Relaxed structures from a DFT study of the Al-terminated θ-CuAl2(110) / 8.2 O atoms per nm² / Al2-terminated θ-CuAl2(110) junction

They can include metastable forms and reference structures, such as a clean host or a free molecule. Learned potentials proposed many of the starting structures, and made any amorphous part.

The stack (Al66Cu36O5), relaxed in r2SCAN under constraints:
107
Lattice="8.3567 0 0 -4.0469 7.3115 0 0 0 39" pbc="T T F"
Al 3.536 1.273 6.5
Al -0.599 3.71 6.5
Al 3.624 6.147 6.5
Cu 1.425 0.054 7.27
Cu -0.642 1.273 7.27
Cu 5.647 2.491 7.27
Cu 3.58 3.71 7.27
Cu 1.512 4.929 7.27
Cu -0.555 6.147 7.27
Al 5.603 0.054 8.041
Al 1.469 2.491 8.041
Al -2.666 4.929 8.041
Al 0 0 9.392
Al 2.85 0.109 9.392
Al 4.222 2.437 9.392
Al -1.285 2.546 9.392
Al 0.088 4.874 9.392
Al 2.937 4.983 9.392
Al 5.603 0.054 10.744
Al 1.469 2.491 10.744
Al -2.666 4.929 10.744
Cu 1.427 0.054 11.503
Cu -0.639 1.272 11.513
Cu 5.648 2.487 11.498
Cu 3.581 3.709 11.503
Cu 1.515 4.927 11.513
Cu -0.55 6.149 11.498
Al 3.538 1.272 12.203
Al -0.596 3.709 12.209
Al 3.627 6.145 12.206
Al 6.302 1.213 13.624
Al 0.785 1.323 13.634
Al 2.161 3.658 13.635
Al 5.015 3.757 13.609
Al -1.966 6.09 13.61
Al 0.882 6.196 13.623
Al 3.554 1.265 14.85
Al -0.582 3.703 14.879
Al 3.651 6.134 14.879
Cu 1.451 0.054 15.749
Cu 5.668 2.507 15.744
Cu 3.596 3.692 15.749
Cu -0.555 6.126 15.744
Cu -0.647 1.224 15.827
Cu 1.556 4.96 15.826
Al 5.583 0.069 16.398
Al 1.51 2.47 16.514
Al -2.689 4.945 16.509
Al 2.901 0.031 17.995
Al 0.055 0.086 17.997
O 4.735 0.57 17.996
O 2.573 1.845 17.996
Al 4.318 2.436 17.996
Al -1.317 2.506 17.996
O 0.466 3.086 17.996
O -1.674 4.348 17.997
Al 0.111 4.927 17.997
Al 2.891 4.899 17.996
O 4.57 5.593 17.997
Al 1.51 2.472 19.478
Al -2.689 4.947 19.483
Al 5.583 0.071 19.595
Cu 1.45 0.056 20.244
Cu -0.647 1.226 20.167
Cu 5.668 2.509 20.248
Cu 3.594 3.693 20.244
Cu 1.556 4.963 20.166
Cu -0.556 6.128 20.248
Al 3.554 1.267 21.143
Al -0.581 3.705 21.114
Al 3.651 6.136 21.115
Al 6.3 1.218 22.37
Al 0.781 1.329 22.359
Al 2.158 3.665 22.359
Al 5.012 3.764 22.379
Al -1.971 6.095 22.38
Al 0.88 6.201 22.369
Al 3.534 1.281 23.792
Al -0.599 3.718 23.786
Al 3.621 6.156 23.79
Cu 1.422 0.063 24.486
Cu -0.646 1.282 24.486
Cu 5.644 2.501 24.486
Cu 3.576 3.719 24.486
Cu 1.509 4.938 24.486
Cu -0.558 6.156 24.486
Al 5.6 0.063 25.256
Al 1.465 2.501 25.256
Al -2.669 4.938 25.256
Al -0.003 0.009 26.608
Al 2.846 0.118 26.608
Al 4.219 2.446 26.608
Al -1.288 2.555 26.608
Al 0.084 4.883 26.608
Al 2.934 4.992 26.608
Al 5.6 0.063 27.959
Al 1.465 2.501 27.959
Al -2.669 4.938 27.959
Cu 1.422 0.063 28.73
Cu -0.646 1.282 28.73
Cu 5.644 2.501 28.73
Cu 3.576 3.719 28.73
Cu 1.509 4.938 28.73
Cu -0.558 6.156 28.73
Al 3.533 1.282 29.5
Al -0.602 3.719 29.5
Al 3.62 6.156 29.5

The stack (Al66Cu36O5), relaxed in r2SCAN under constraints:
107
Lattice="8.3567 0 0 -4.0469 7.3115 0 0 0 39" pbc="T T F"
Al 3.536 1.273 6.5
Al -0.599 3.71 6.5
Al 3.624 6.147 6.5
Cu 1.425 0.054 7.27
Cu -0.642 1.273 7.27
Cu 5.647 2.491 7.27
Cu 3.58 3.71 7.27
Cu 1.512 4.929 7.27
Cu -0.555 6.147 7.27
Al 5.603 0.054 8.041
Al 1.469 2.491 8.041
Al -2.666 4.929 8.041
Al 0 0 9.392
Al 2.85 0.109 9.392
Al 4.222 2.437 9.392
Al -1.285 2.546 9.392
Al 0.088 4.874 9.392
Al 2.937 4.983 9.392
Al 5.603 0.054 10.744
Al 1.469 2.491 10.744
Al -2.666 4.929 10.744
Cu 1.421 0.041 11.501
Cu -0.643 1.274 11.501
Cu 5.644 2.503 11.495
Cu 3.575 3.717 11.512
Cu 1.512 4.933 11.514
Cu -0.556 6.148 11.495
Al 3.536 1.272 12.214
Al -0.601 3.719 12.218
Al 3.619 6.147 12.25
Al 6.223 1.215 13.568
Al 0.854 1.358 13.564
Al 4.974 3.791 13.625
Al -1.993 6.111 13.634
Al 0.828 6.183 13.642
Al 2.157 3.728 13.669
Al 3.497 1.289 14.894
Al -0.624 3.796 14.897
Al 3.566 6.175 14.981
Cu -0.628 1.356 15.512
Cu 5.622 2.516 15.728
Cu 1.362 0.054 15.829
Cu 3.537 3.709 15.792
Cu -0.582 6.188 15.765
Cu 1.5 5.022 15.915
Al -2.705 4.928 16.44
Al 5.633 0.178 16.562
Al 1.387 2.51 16.555
Al 2.747 0.065 18.035
O 4.511 0.594 18.035
O 6.893 0.627 18.036
O 2.423 1.907 18.035
Al 4.188 2.481 18.036
Al 6.816 2.525 18.035
O 0.224 2.999 18.035
O -1.85 4.446 18.035
Al 0.03 4.901 18.035
Al 2.983 4.897 18.035
Al 4.403 7.031 18.034
Al 5.633 0.179 19.509
Al 1.388 2.512 19.516
Al -2.705 4.93 19.629
Cu 1.362 0.055 20.241
Cu 1.5 5.024 20.156
Cu 5.621 2.519 20.341
Cu 3.536 3.712 20.28
Cu -0.582 6.189 20.304
Cu -0.629 1.357 20.557
Al 3.565 6.177 21.093
Al 3.497 1.291 21.175
Al -0.623 3.796 21.174
Al 2.159 3.736 22.406
Al 4.972 3.795 22.446
Al -1.997 6.117 22.436
Al 0.827 6.183 22.428
Al 6.221 1.216 22.498
Al 0.853 1.369 22.503
Al 3.618 6.153 23.829
Al 3.534 1.281 23.856
Al -0.605 3.729 23.856
Cu 1.421 0.064 24.565
Cu -0.647 1.282 24.565
Cu 5.643 2.501 24.565
Cu 3.576 3.72 24.565
Cu 1.508 4.938 24.565
Cu -0.559 6.157 24.565
Al 5.599 0.064 25.336
Al 1.465 2.501 25.336
Al -2.67 4.938 25.336
Al -0.004 0.01 26.687
Al 2.846 0.118 26.687
Al 4.218 2.447 26.687
Al -1.289 2.555 26.687
Al 0.084 4.884 26.687
Al 2.933 4.993 26.687
Al 5.599 0.064 28.038
Al 1.465 2.501 28.038
Al -2.67 4.938 28.038
Cu 1.421 0.064 28.809
Cu -0.647 1.282 28.809
Cu 5.643 2.501 28.809
Cu 3.576 3.72 28.809
Cu 1.508 4.938 28.809
Cu -0.559 6.157 28.809
Al 3.532 1.282 29.579
Al -0.603 3.72 29.579
Al 3.619 6.157 29.579

The stack (Al68Cu37O5), relaxed in r2SCAN under constraints:
110
Lattice="8.3567 0 0 -4.0469 7.3115 0 0 0 39" pbc="T T F"
Al 3.536 1.273 6.5
Al -0.599 3.71 6.5
Al 3.624 6.147 6.5
Cu 1.425 0.054 7.27
Cu -0.642 1.273 7.27
Cu 5.647 2.491 7.27
Cu 3.58 3.71 7.27
Cu 1.512 4.929 7.27
Cu -0.555 6.147 7.27
Al 5.603 0.054 8.041
Al 1.469 2.491 8.041
Al -2.666 4.929 8.041
Al 0 0 9.392
Al 2.85 0.109 9.392
Al 4.222 2.437 9.392
Al -1.285 2.546 9.392
Al 0.088 4.874 9.392
Al 2.937 4.983 9.392
Al 5.603 0.054 10.744
Al 1.469 2.491 10.744
Al -2.666 4.929 10.744
Cu 1.428 0.052 11.516
Cu -0.635 1.262 11.492
Cu 5.638 2.471 11.494
Cu 3.584 3.705 11.492
Cu 1.526 4.936 11.506
Cu -0.551 6.16 11.489
Al -0.605 3.71 12.134
Al 3.528 1.268 12.309
Al 3.628 6.16 12.281
Al 6.347 1.222 13.614
Al 2.155 3.607 13.574
Al 5.028 3.765 13.561
Al -1.944 6.121 13.618
Al 0.879 6.199 13.59
Al 0.768 1.251 13.66
Al -0.531 3.617 14.758
Al 3.556 6.188 14.985
Al 3.574 1.247 15.058
Cu 3.589 3.686 15.598
Cu 5.682 2.454 15.702
Cu 1.52 4.884 15.718
Cu -0.47 6.121 15.679
Cu 1.481 0.057 15.878
Cu -0.616 1.253 15.875
Al -2.644 4.878 16.108
Al 5.593 0.066 16.569
Al 1.485 2.508 16.555
Cu -0.603 3.892 17.167
Al 4.376 6.874 17.819
Al 3.587 3.753 17.936
Al -1.201 6.233 17.993
O 5.637 0.114 18.41
O 2.095 2.653 18.411
O 3.45 5.466 18.507
O 4.882 2.925 18.897
O 0.243 0.666 19.224
Al 0.696 3.737 19.332
Al -1.997 3.958 19.288
Al 2.006 1.088 19.479
Al 2.006 5.96 19.512
Al 4.856 1.243 19.566
Al 7.76 1.062 20.826
Al -0.67 6.038 20.815
Al 3.471 3.647 21.391
Cu 3.429 1.171 21.543
Cu -0.723 3.53 21.457
Cu 1.368 2.408 21.646
Cu 5.616 4.836 21.614
Cu 1.508 7.297 21.58
Cu 3.518 6.044 21.743
Al 5.643 2.359 22.411
Al 1.298 4.871 22.418
Al -2.687 7.239 22.422
Al -0.038 2.364 23.728
Al -1.309 4.882 23.701
Al 0.063 7.232 23.72
Al 6.935 0.052 23.763
Al 2.79 2.411 23.765
Al 4.201 4.773 23.803
Al 5.599 2.398 25.097
Al 1.438 4.853 25.117
Al -2.677 7.288 25.096
Cu 3.476 1.191 25.84
Cu 1.408 2.409 25.84
Cu -0.659 3.628 25.84
Cu 5.631 4.846 25.84
Cu 3.563 6.065 25.84
Cu 1.496 7.284 25.84
Al 7.654 1.191 26.61
Al 3.52 3.628 26.61
Al -0.615 6.065 26.61
Al 2.051 1.136 27.962
Al 4.9 1.245 27.962
Al 6.273 3.573 27.962
Al 0.766 3.682 27.962
Al 2.139 6.011 27.962
Al -3.369 6.119 27.962
Al 7.654 1.191 29.313
Al 3.52 3.628 29.313
Al -0.615 6.065 29.313
Cu 3.476 1.191 30.084
Cu 1.408 2.409 30.084
Cu -0.659 3.628 30.084
Cu 5.631 4.846 30.084
Cu 3.563 6.065 30.084
Cu 1.496 7.284 30.084
Al 5.587 2.409 30.854
Al 1.452 4.846 30.854
Al -2.682 7.284 30.854

The stack (Al68Cu37O5), relaxed in r2SCAN under constraints:
110
Lattice="8.3567 0 0 -4.0469 7.3115 0 0 0 39" pbc="T T F"
Al 3.536 1.273 6.5
Al -0.599 3.71 6.5
Al 3.624 6.147 6.5
Cu 1.425 0.054 7.27
Cu -0.642 1.273 7.27
Cu 5.647 2.491 7.27
Cu 3.58 3.71 7.27
Cu 1.512 4.929 7.27
Cu -0.555 6.147 7.27
Al 5.603 0.054 8.041
Al 1.469 2.491 8.041
Al -2.666 4.929 8.041
Al 0 0 9.392
Al 2.85 0.109 9.392
Al 4.222 2.437 9.392
Al -1.285 2.546 9.392
Al 0.088 4.874 9.392
Al 2.937 4.983 9.392
Al 5.603 0.054 10.744
Al 1.469 2.491 10.744
Al -2.666 4.929 10.744
Cu 1.434 0.063 11.5
Cu -0.644 1.283 11.506
Cu 5.637 2.49 11.495
Cu 3.57 3.691 11.503
Cu 1.502 4.92 11.51
Cu -0.553 6.154 11.504
Al 3.623 6.139 12.146
Al 3.528 1.274 12.321
Al -0.592 3.716 12.259
Al 6.271 1.188 13.587
Al 0.776 1.344 13.595
Al 4.994 3.765 13.588
Al -1.96 6.106 13.603
Al 0.843 6.142 13.641
Al 2.168 3.694 13.652
Al 3.58 6.154 14.764
Al -0.545 3.674 14.921
Al 3.533 1.293 15.065
Cu 1.41 0.094 15.649
Cu 5.66 2.486 15.612
Cu -0.653 1.23 15.764
Cu 3.599 3.737 15.787
Cu -0.543 6.155 15.785
Cu 1.541 4.966 15.893
Al -2.661 4.982 16.215
Al 1.455 2.551 16.449
Al 5.601 0.087 16.554
Cu 3.694 6.08 17.207
Al -0.242 4.57 17.714
Al 5.524 2.555 17.947
Al 1.06 0.324 18.062
O 5.437 0.704 18.433
O -1.253 3.258 18.523
O 2.723 0.657 18.722
O 4.149 3.19 18.964
O 0.295 5.488 19.168
Al 2.927 7.256 19.342
Al 2.548 2.374 19.38
Al 4.347 4.989 19.397
Al 0.065 7.233 19.53
Al -0.236 2.295 19.688
Al 1.111 4.925 20.769
Al -2.883 7.303 21.197
Al 5.435 2.459 21.394
Cu 3.31 6.019 21.511
Cu 5.373 0.003 21.649
Cu 1.298 2.52 21.558
Cu 3.322 1.228 21.683
Cu 5.462 4.887 21.652
Cu -0.813 3.643 21.791
Al 7.52 1.177 22.521
Al 3.284 3.719 22.465
Al -0.779 6.082 22.472
Al 1.906 1.178 23.791
Al 4.73 1.247 23.823
Al 6.112 3.607 23.847
Al 0.646 3.712 23.81
Al 1.987 6.056 23.773
Al 4.807 6.138 23.764
Al -0.755 6.102 25.147
Al 7.511 1.222 25.179
Al 3.354 3.671 25.152
Cu 5.392 0.01 25.897
Cu 3.324 1.228 25.897
Cu 1.257 2.447 25.897
Cu -0.81 3.665 25.897
Cu 5.479 4.884 25.897
Cu 3.412 6.103 25.897
Al 1.213 0.01 26.667
Al 5.435 2.447 26.667
Al 1.301 4.884 26.667
Al 6.816 0.064 28.019
Al -0.168 2.392 28.019
Al 2.682 2.501 28.019
Al 4.054 4.83 28.019
Al -1.453 4.938 28.019
Al -0.08 7.267 28.019
Al 1.213 0.01 29.37
Al 5.435 2.447 29.37
Al 1.301 4.884 29.37
Cu 5.391 0.01 30.141
Cu 3.324 1.228 30.141
Cu 1.257 2.447 30.141
Cu -0.81 3.665 30.141
Cu 5.479 4.884 30.141
Cu 3.412 6.103 30.141
Al 7.503 1.228 30.911
Al 3.368 3.665 30.911
Al -0.766 6.103 30.911

The stack (Al68Cu37O5), relaxed in r2SCAN under constraints:
110
Lattice="8.3567 0 0 -4.0469 7.3115 0 0 0 39" pbc="T T F"
Al 3.536 1.273 6.5
Al -0.599 3.71 6.5
Al 3.624 6.147 6.5
Cu 1.425 0.054 7.27
Cu -0.642 1.273 7.27
Cu 5.647 2.491 7.27
Cu 3.58 3.71 7.27
Cu 1.512 4.929 7.27
Cu -0.555 6.147 7.27
Al 5.603 0.054 8.041
Al 1.469 2.491 8.041
Al -2.666 4.929 8.041
Al 0 0 9.392
Al 2.85 0.109 9.392
Al 4.222 2.437 9.392
Al -1.285 2.546 9.392
Al 0.088 4.874 9.392
Al 2.937 4.983 9.392
Al 5.603 0.054 10.744
Al 1.469 2.491 10.744
Al -2.666 4.929 10.744
Cu 1.427 0.066 11.492
Cu -0.65 1.273 11.502
Cu 5.646 2.497 11.502
Cu 3.578 3.716 11.494
Cu 1.514 4.93 11.496
Cu -0.553 6.153 11.5
Al 3.532 1.286 12.241
Al -0.596 3.707 12.249
Al 3.622 6.15 12.249
Al 0.762 1.345 13.605
Al 6.28 1.263 13.629
Al 2.162 3.674 13.614
Al 4.987 3.782 13.61
Al -1.989 6.111 13.576
Al 0.866 6.218 13.601
Al 3.616 6.177 14.948
Al 3.511 1.325 14.977
Al -0.645 3.76 14.968
Cu 1.398 0.054 15.668
Cu 5.616 2.534 15.739
Cu 3.575 3.768 15.747
Cu 1.472 4.945 15.714
Cu -0.586 6.181 15.697
Cu -0.641 1.333 15.773
Al 5.636 0.049 16.47
Al 1.456 2.551 16.512
Al -2.7 4.995 16.721
Al 2.767 0.183 17.717
Cu 4.051 2.268 17.826
Al 6.862 2.391 17.898
Al 2.677 4.823 17.94
O -1.635 4.231 18.237
O 4.48 5.499 18.237
O 2.271 6.77 18.214
O 1.424 0.402 19.067
O -0.396 6.45 19.072
Al 3.976 7.081 19.127
Al 5.063 0.405 19.247
Al 1.672 2.339 19.197
Al -0.094 4.623 19.224
Al 5.115 4.12 19.407
Al -1.57 6.979 20.609
Al 6.733 2.03 20.702
Al 2.578 4.475 20.771
Cu 0.46 3.264 21.324
Cu -1.608 4.507 21.41
Cu 4.697 5.728 21.414
Cu 2.637 6.947 21.365
Cu 2.542 2.055 21.54
Cu 4.601 0.835 21.587
Al 0.521 5.7 22.245
Al 0.417 0.846 22.273
Al 4.656 3.28 22.266
Al 3.157 0.755 23.614
Al 6.074 0.902 23.595
Al -0.939 3.256 23.557
Al 1.879 3.355 23.578
Al -2.262 5.726 23.575
Al 3.284 5.682 23.56
Al 0.528 5.699 24.943
Al 0.422 0.841 24.964
Al 4.662 3.287 24.959
Cu 4.611 0.839 25.688
Cu 2.544 2.058 25.688
Cu 0.477 3.276 25.688
Cu -1.59 4.495 25.688
Cu 4.699 5.713 25.688
Cu 2.632 6.932 25.688
Al 6.722 2.058 26.458
Al 2.588 4.495 26.458
Al -1.547 6.932 26.458
Al 1.119 2.003 27.81
Al 3.969 2.112 27.81
Al 5.341 4.441 27.81
Al -0.166 4.549 27.81
Al 1.207 6.878 27.81
Al 4.057 6.986 27.81
Al 6.722 2.058 29.161
Al 2.588 4.495 29.161
Al -1.547 6.932 29.161
Cu 4.611 0.839 29.932
Cu 2.544 2.058 29.932
Cu 0.477 3.276 29.932
Cu -1.59 4.495 29.932
Cu 4.699 5.713 29.932
Cu 2.632 6.932 29.932
Al 0.433 0.839 30.702
Al 4.655 3.276 30.702
Al 0.521 5.713 30.702

The stack (Al68Cu37O5), relaxed in r2SCAN under constraints:
110
Lattice="8.3567 0 0 -4.0469 7.3115 0 0 0 39" pbc="T T F"
Al 3.536 1.273 6.5
Al -0.599 3.71 6.5
Al 3.624 6.147 6.5
Cu 1.425 0.054 7.27
Cu -0.642 1.273 7.27
Cu 5.647 2.491 7.27
Cu 3.58 3.71 7.27
Cu 1.512 4.929 7.27
Cu -0.555 6.147 7.27
Al 5.603 0.054 8.041
Al 1.469 2.491 8.041
Al -2.666 4.929 8.041
Al 0 0 9.392
Al 2.85 0.109 9.392
Al 4.222 2.437 9.392
Al -1.285 2.546 9.392
Al 0.088 4.874 9.392
Al 2.937 4.983 9.392
Al 5.603 0.054 10.744
Al 1.469 2.491 10.744
Al -2.666 4.929 10.744
Cu 1.426 0.052 11.502
Cu -0.636 1.278 11.497
Cu 5.648 2.497 11.497
Cu 3.567 3.708 11.503
Cu 1.518 4.935 11.504
Cu -0.547 6.154 11.501
Al 3.542 1.265 12.222
Al -0.587 3.72 12.21
Al 3.623 6.142 12.245
Al 6.279 1.189 13.558
Al 0.819 1.367 13.587
Al 4.982 3.809 13.583
Al -1.941 6.107 13.617
Al 0.86 6.167 13.65
Al 2.178 3.722 13.675
Al 3.58 1.295 14.896
Al -0.537 3.743 14.887
Al 3.649 6.136 14.989
Cu -0.655 1.241 15.621
Cu 5.699 2.566 15.602
Cu 1.462 0.073 15.697
Cu 3.627 3.718 15.817
Cu -0.577 6.094 15.805
Cu 1.57 4.998 15.912
Al 5.556 0.166 16.445
Al 1.522 2.467 16.442
Al -2.704 4.996 16.811
Al -1.1 2.355 17.628
Al 2.946 0.253 17.773
O 4.716 0.625 18.022
O 0.603 2.868 18.09
O -1.582 4.108 18.113
Al 3.071 4.742 18.072
Al 0.211 4.877 18.088
O 4.612 5.684 18.208
O 6.651 1.907 19.301
Al 1.73 2.029 19.331
Al 4.921 1.289 19.637
Al -3.152 6.649 19.617
Al 6.202 3.71 19.804
Cu 1.617 5.005 20.142
Al -0.554 6.163 20.643
Al 3.638 3.661 20.708
Al -0.659 1.314 20.867
Cu 3.501 1.267 21.615
Cu 3.585 6.175 21.556
Cu 5.565 0.029 21.671
Cu 1.467 2.567 21.667
Cu -0.575 3.792 21.695
Cu -2.649 5.074 21.653
Al 1.428 0.125 22.518
Al 5.655 2.505 22.495
Al 1.516 4.97 22.61
Al 4.191 0.055 23.792
Al 7.031 0.124 23.76
Al 0.057 2.478 23.781
Al 2.916 2.593 23.76
Al 4.287 4.933 23.754
Al -1.235 5.033 23.798
Al 1.444 0.085 25.18
Al 5.658 2.53 25.158
Al 1.523 4.97 25.251
Cu 5.615 0.093 25.891
Cu 3.547 1.312 25.891
Cu 1.48 2.53 25.891
Cu -0.587 3.749 25.891
Cu -2.654 4.968 25.891
Cu 3.635 6.186 25.891
Al -0.631 1.312 26.661
Al 3.591 3.749 26.661
Al -0.543 6.186 26.661
Al 2.123 1.257 28.012
Al 4.972 1.366 28.012
Al -2.012 3.695 28.012
Al 0.838 3.803 28.012
Al 2.21 6.132 28.012
Al -3.297 6.24 28.012
Al -0.631 1.312 29.364
Al 3.591 3.749 29.364
Al -0.543 6.186 29.364
Cu 5.615 0.093 30.134
Cu 3.547 1.312 30.134
Cu 1.48 2.53 30.134
Cu -0.587 3.749 30.134
Cu -2.654 4.968 30.134
Cu 3.635 6.186 30.134
Al 1.436 0.093 30.905
Al 5.658 2.53 30.905
Al 1.524 4.968 30.905

The stack (Al68Cu37O5), relaxed in r2SCAN under constraints:
110
Lattice="8.3567 0 0 -4.0469 7.3115 0 0 0 39" pbc="T T F"
Al 3.536 1.273 6.5
Al -0.599 3.71 6.5
Al 3.624 6.147 6.5
Cu 1.425 0.054 7.27
Cu -0.642 1.273 7.27
Cu 5.647 2.491 7.27
Cu 3.58 3.71 7.27
Cu 1.512 4.929 7.27
Cu -0.555 6.147 7.27
Al 5.603 0.054 8.041
Al 1.469 2.491 8.041
Al -2.666 4.929 8.041
Al 0 0 9.392
Al 2.85 0.109 9.392
Al 4.222 2.437 9.392
Al -1.285 2.546 9.392
Al 0.088 4.874 9.392
Al 2.937 4.983 9.392
Al 5.603 0.054 10.744
Al 1.469 2.491 10.744
Al -2.666 4.929 10.744
Cu 1.431 0.061 11.496
Cu -0.644 1.282 11.502
Cu 5.646 2.493 11.503
Cu 3.566 3.695 11.487
Cu 1.497 4.923 11.501
Cu -0.552 6.148 11.51
Al 3.617 6.149 12.159
Al 3.538 1.271 12.278
Al -0.61 3.716 12.306
Al 6.284 1.247 13.621
Al 0.759 1.305 13.603
Al 2.114 3.655 13.598
Al 5.001 3.776 13.566
Al -1.971 6.123 13.62
Al 0.848 6.203 13.632
Al 3.599 6.199 14.802
Al 3.501 1.299 14.978
Al -0.643 3.78 15.062
Cu 3.596 3.77 15.594
Cu -0.629 1.363 15.724
Cu 1.366 0.031 15.756
Cu 5.617 2.547 15.767
Cu 1.462 4.942 15.753
Cu -0.575 6.216 15.787
Al 5.608 0.156 16.394
Al 1.511 2.5 16.45
Al -2.574 4.951 16.68
Cu 3.324 5.602 17.24
Al -0.044 0.388 17.903
Al 3.889 3.138 17.894
Al 0.685 5.672 18.079
O 2.235 2.441 18.152
O -1.981 4.655 18.415
O 7.309 1.455 19.077
O 1.122 0.102 19.24
O 5.005 2.498 19.204
Al 5.574 0.659 19.322
Al -1.503 3.207 19.427
Al 1.621 3.295 19.622
Al 3.06 5.457 19.632
Al -2.036 5.953 19.697
Al 0.199 0.748 20.732
Al 0.335 5.633 20.824
Al 4.315 3.151 20.926
Cu 0.146 3.138 21.54
Cu -1.885 4.369 21.634
Cu 2.386 6.876 21.567
Cu 4.326 0.734 21.698
Cu 2.252 1.973 21.707
Cu 4.458 5.622 21.658
Al 6.445 1.939 22.45
Al 2.272 4.425 22.449
Al -1.821 6.857 22.493
Al -0.473 4.437 23.75
Al 0.808 1.919 23.766
Al 3.682 2.025 23.788
Al 5.061 4.357 23.777
Al 0.939 6.761 23.754
Al 3.772 6.885 23.762
Al 6.433 1.959 25.135
Al 2.286 4.4 25.145
Al -1.844 6.828 25.175
Cu 4.318 0.739 25.872
Cu 2.251 1.957 25.872
Cu 0.183 3.176 25.872
Cu -1.884 4.395 25.872
Cu 4.406 5.613 25.872
Cu 2.338 6.832 25.872
Al 0.14 0.739 26.643
Al 4.362 3.176 26.643
Al 0.227 5.613 26.643
Al 2.893 0.684 27.994
Al 5.743 0.793 27.994
Al -1.241 3.122 27.994
Al 1.608 3.23 27.994
Al 2.981 5.559 27.994
Al -2.526 5.667 27.994
Al 0.14 0.739 29.346
Al 4.362 3.176 29.346
Al 0.227 5.613 29.346
Cu 4.318 0.739 30.116
Cu 2.251 1.957 30.116
Cu 0.183 3.176 30.116
Cu -1.884 4.395 30.116
Cu 4.406 5.613 30.116
Cu 2.338 6.832 30.116
Al 6.429 1.957 30.886
Al 2.294 4.395 30.886
Al -1.84 6.832 30.886

The stack (Al70Cu38O5), relaxed in r2SCAN under constraints:
113
Lattice="8.3567 0 0 -4.0469 7.3115 0 0 0 39" pbc="T T F"
Al 3.536 1.273 6.5
Al -0.599 3.71 6.5
Al 3.624 6.147 6.5
Cu 1.425 0.054 7.27
Cu -0.642 1.273 7.27
Cu 5.647 2.491 7.27
Cu 3.58 3.71 7.27
Cu 1.512 4.929 7.27
Cu -0.555 6.147 7.27
Al 5.603 0.054 8.041
Al 1.469 2.491 8.041
Al -2.666 4.929 8.041
Al 0 0 9.392
Al 2.85 0.109 9.392
Al 4.222 2.437 9.392
Al -1.285 2.546 9.392
Al 0.088 4.874 9.392
Al 2.937 4.983 9.392
Al 5.603 0.054 10.744
Al 1.469 2.491 10.744
Al -2.666 4.929 10.744
Cu 1.436 0.062 11.5
Cu -0.634 1.294 11.502
Cu 5.648 2.493 11.511
Cu 3.577 3.692 11.5
Cu 1.502 4.921 11.489
Cu -0.557 6.148 11.527
Al 3.62 6.149 12.065
Al 3.519 1.276 12.272
Al -0.583 3.713 12.269
Al 6.299 1.207 13.574
Al 0.795 1.32 13.623
Al 2.157 3.664 13.615
Al 5.006 3.763 13.587
Al -1.952 6.134 13.644
Al 0.845 6.155 13.621
Al 3.631 6.122 14.615
Al -0.553 3.683 14.93
Al 3.468 1.296 14.966
Cu -0.627 1.265 15.74
Cu 5.628 2.472 15.653
Cu 1.423 0.035 15.806
Cu 3.575 3.695 15.792
Cu 1.537 4.903 15.775
Cu -0.56 6.138 15.915
Al 5.606 0.045 16.042
Al -2.696 4.889 16.122
Al 1.482 2.479 16.515
Cu 3.656 6.226 16.986
Al 6.767 2.179 17.784
Al 0.106 4.766 17.837
Cu 0.479 0.795 17.998
Al 2.718 4.391 18.103
Al -1.288 7.133 18.07
O -1.171 3.712 18.584
O 6.069 1.122 19.062
O 3.385 1.192 19.057
Al 2.94 6.886 19.301
Al 1.892 2.247 19.366
O -1.963 6.111 19.45
O 4.849 3.451 19.938
Al -1.969 4.4 20.043
Al 4.738 1.636 20.111
Al 1.342 4.937 20.435
Al -3.044 7.194 20.428
Al 3.769 3.956 21.378
Cu 3.468 6.359 21.803
Al -0.672 1.609 21.883
Cu 1.521 2.798 21.871
Al -0.547 6.495 21.945
Cu -0.576 4.07 22.094
Cu 5.576 0.402 22.219
Cu 3.566 1.633 22.322
Cu -2.701 5.336 22.352
Al 1.434 0.444 23.136
Al 5.641 2.886 23.12
Al 1.585 5.195 23.156
Al 7.002 0.413 24.323
Al 0.055 2.823 24.299
Al 2.86 2.876 24.336
Al 4.23 5.225 24.345
Al 4.167 0.337 24.402
Al -1.259 5.313 24.386
Al 1.396 0.395 25.771
Al 5.612 2.841 25.762
Al 1.485 5.269 25.781
Cu 5.573 0.399 26.453
Cu 3.505 1.618 26.453
Cu 1.438 2.836 26.453
Cu -0.629 4.055 26.453
Cu -2.697 5.273 26.453
Cu 3.593 6.492 26.453
Al -0.673 1.618 27.224
Al 3.549 4.055 27.224
Al -0.585 6.492 27.224
Al 2.081 1.563 28.575
Al 4.93 1.672 28.575
Al -2.054 4.001 28.575
Al 0.796 4.109 28.575
Al 2.168 6.438 28.575
Al -3.339 6.546 28.575
Al -0.673 1.618 29.927
Al 3.549 4.055 29.927
Al -0.585 6.492 29.927
Cu 5.573 0.399 30.697
Cu 3.505 1.618 30.697
Cu 1.438 2.836 30.697
Cu -0.629 4.055 30.697
Cu -2.697 5.273 30.697
Cu 3.593 6.492 30.697
Al 1.394 0.399 31.467
Al 5.616 2.836 31.467
Al 1.482 5.273 31.467
